Relaxed structures: La2SbTe3

One point defect at a time was put into La2SbTe3: Sb-on-Te antisite (site 2 of 3); Te vacancy (site 3 of 3). The perfect cell has 24 atoms. Its lattice was held, and the atoms relaxed.

La2SbTe3 (P4/nmm), relaxed in r2SCAN (our DFT code):
{"group": "P4/nmm", "origin": 2, "cell": {"a": 4.489, "c": 19.042}, "sites": [["La", "2c", 0.25, 0.25, 0.3621], ["La", "2c", 0.25, 0.25, 0.8614], ["Sb", "2a", 0.25, 0.75, 0], ["Te", "2b", 0.25, 0.75, 0.5], ["Te", "2c", 0.25, 0.25, 0.1878], ["Te", "2c", 0.25, 0.25, 0.6821]]}

La2SbTe3 (P4/nmm), relaxed in PBEsol (our DFT code):
{"group": "P4/nmm", "origin": 2, "cell": {"a": 4.422, "c": 18.63}, "sites": [["La", "2c", 0.25, 0.25, 0.3625], ["La", "2c", 0.25, 0.25, 0.8612], ["Sb", "2a", 0.25, 0.75, 0], ["Te", "2b", 0.25, 0.75, 0.5], ["Te", "2c", 0.25, 0.25, 0.187], ["Te", "2c", 0.25, 0.25, 0.6817]]}

La2SbTe3 (P4/nmm), relaxed in SG4 (VASP):
{"group": "P4/nmm", "origin": 2, "cell": {"a": 4.408, "c": 18.537}, "sites": [["La", "2c", 0.25, 0.25, 0.3627], ["La", "2c", 0.25, 0.25, 0.8613], ["Sb", "2a", 0.25, 0.75, 0], ["Te", "2b", 0.25, 0.75, 0.5], ["Te", "2c", 0.25, 0.25, 0.1868], ["Te", "2c", 0.25, 0.25, 0.6815]]}

A neutral Sb-on-Te antisite (site 2 of 3) in La2SbTe3 (P4/nmm), 24-atom cell, relaxed in r2SCAN (our DFT code):
24
Lattice="-4.4888 4.4888 0 -4.4888 -4.4888 0 4.4888 0 19.0424" pbc="T T T"
Sb -2.244 -2.219 0.011
Sb -4.463 0 0.011
Sb -0.025 0 0.011
Sb -2.244 2.219 0.011
La -6.733 0 2.663
La -2.244 0 2.663
Te -4.489 -2.244 3.54
Te -4.489 2.244 3.54
Te -2.244 0 6.041
Sb -6.733 0 6.076
La -4.489 -2.244 6.856
La -4.489 2.244 6.856
Te -2.244 -2.247 9.527
Te -4.492 0 9.527
Te 0.003 0 9.527
Te -2.244 2.247 9.527
La -2.244 0 12.143
La 2.244 0 12.141
Te 0 -2.244 12.999
Te 0 2.244 12.999
Te -2.244 0 15.478
Te 2.244 0 15.475
La 0 -2.244 16.4
La 0 2.244 16.4

A neutral Sb-on-Te antisite (site 2 of 3) in La2SbTe3 (P4/nmm), 24-atom cell, relaxed in PBEsol (our DFT code):
24
Lattice="-4.422 4.422 0 -4.422 -4.422 0 4.422 0 18.6298" pbc="T T T"
Sb -2.211 -2.207 0.015
Sb -4.418 0 0.015
Sb -0.004 0 0.015
Sb -2.211 2.207 0.015
La -6.633 0 2.6
La -2.211 0 2.592
Te -4.422 -2.211 3.459
Te -4.422 2.211 3.459
Te -2.211 0 5.918
Sb -6.633 0 5.959
La -4.422 -2.211 6.735
La -4.422 2.211 6.735
Te -2.211 -2.214 9.308
Te -4.426 0 9.308
Te 0.003 0 9.308
Te -2.211 2.214 9.308
La -2.211 0 11.862
La 2.211 0 11.862
Te 0 -2.211 12.705
Te 0 2.211 12.705
Te -2.211 0 15.154
Te 2.211 0 15.156
La 0 -2.211 16.052
La 0 2.211 16.052

A neutral Sb-on-Te antisite (site 2 of 3) in La2SbTe3 (P4/nmm), 24-atom cell, relaxed in SG4 (VASP):
24
Lattice="-4.4077 4.4077 0 -4.4077 -4.4077 0 4.4077 0 18.5374" pbc="T T T"
Sb -2.204 -2.202 0.017
Sb -4.406 0 0.017
Sb -0.002 0 0.017
Sb -2.204 2.202 0.017
La -6.612 0 2.587
La -2.204 0 2.576
Te -4.408 -2.204 3.441
Te -4.408 2.204 3.441
Sb -6.612 0 5.935
Te -2.204 0 5.892
La -4.408 -2.204 6.708
La -4.408 2.204 6.708
Te -2.204 -2.208 9.259
Te -4.411 0 9.259
Te 0.004 0 9.259
Te -2.204 2.208 9.259
La -2.204 0 11.797
La 2.204 0 11.798
Te 0 -2.204 12.637
Te 0 2.204 12.637
Te -2.204 0 15.081
Te 2.204 0 15.084
La 0 -2.204 15.974
La 0 2.204 15.974

A neutral Te vacancy (site 3 of 3) in La2SbTe3 (P4/nmm), 24-atom cell, relaxed in r2SCAN (our DFT code):
23
Lattice="-4.4888 4.4888 0 -4.4888 -4.4888 0 4.4888 0 19.0424" pbc="T T T"
La -6.733 0 2.578
La -2.244 0 2.609
Te -4.489 -2.244 3.528
Te -4.489 2.244 3.528
Te -6.733 0 6.037
Te -2.244 0 6.057
La -4.489 -2.244 6.924
La -4.489 2.244 6.924
Te -2.244 -2.237 9.541
Te -4.481 0 9.541
Te -0.008 0 9.541
Te -2.244 2.237 9.541
La 2.244 0 11.943
La -2.244 0 12.118
Te 0 -2.244 13.129
Te 0 2.244 13.129
Te -2.244 0 15.509
La 0 -2.244 16.512
La 0 2.244 16.512
Sb 2.244 -2.186 18.98
Sb 0.059 0 18.98
Sb 4.43 0 18.98
Sb 2.244 2.186 18.98

A neutral Te vacancy (site 3 of 3) in La2SbTe3 (P4/nmm), 24-atom cell, relaxed in PBEsol (our DFT code):
23
Lattice="-4.422 4.422 0 -4.422 -4.422 0 4.422 0 18.6298" pbc="T T T"
La -6.633 0 2.537
La -2.211 0 2.559
Te -4.422 -2.211 3.444
Te -4.422 2.211 3.444
Te -6.633 0 5.915
Te -2.211 0 5.932
La -4.422 -2.211 6.774
La -4.422 2.211 6.774
Te -2.211 -2.205 9.329
Te -4.416 0 9.329
Te -0.006 0 9.329
Te -2.211 2.205 9.329
La 2.211 0 11.727
La -2.211 0 11.851
Te 0 -2.211 12.819
Te 0 2.211 12.819
Te -2.211 0 15.18
La 0 -2.211 16.132
La 0 2.211 16.132
Sb 2.211 -2.173 18.581
Sb 0.038 0 18.581
Sb 4.384 0 18.581
Sb 2.211 2.173 18.581

A neutral Te vacancy (site 3 of 3) in La2SbTe3 (P4/nmm), 24-atom cell, relaxed in SG4 (VASP):
23
Lattice="-4.4077 4.4077 0 -4.4077 -4.4077 0 4.4077 0 18.5374" pbc="T T T"
La -6.612 0 2.53
La -2.204 0 2.545
Te -4.408 -2.204 3.426
Te -4.408 2.204 3.426
Te -6.612 0 5.891
Te -2.204 0 5.907
La -4.408 -2.204 6.742
La -4.408 2.204 6.742
Te -2.204 -2.199 9.282
Te -4.403 0 9.282
Te -0.005 0 9.282
Te -2.204 2.199 9.282
La 2.204 0 11.682
La -2.204 0 11.787
Te 0 -2.204 12.743
Te 0 2.204 12.743
Te -2.204 0 15.103
La 0 -2.204 16.045
La 0 2.204 16.045
Sb 2.204 -2.172 18.494
Sb 0.031 0 18.494
Sb 4.376 0 18.494
Sb 2.204 2.172 18.494
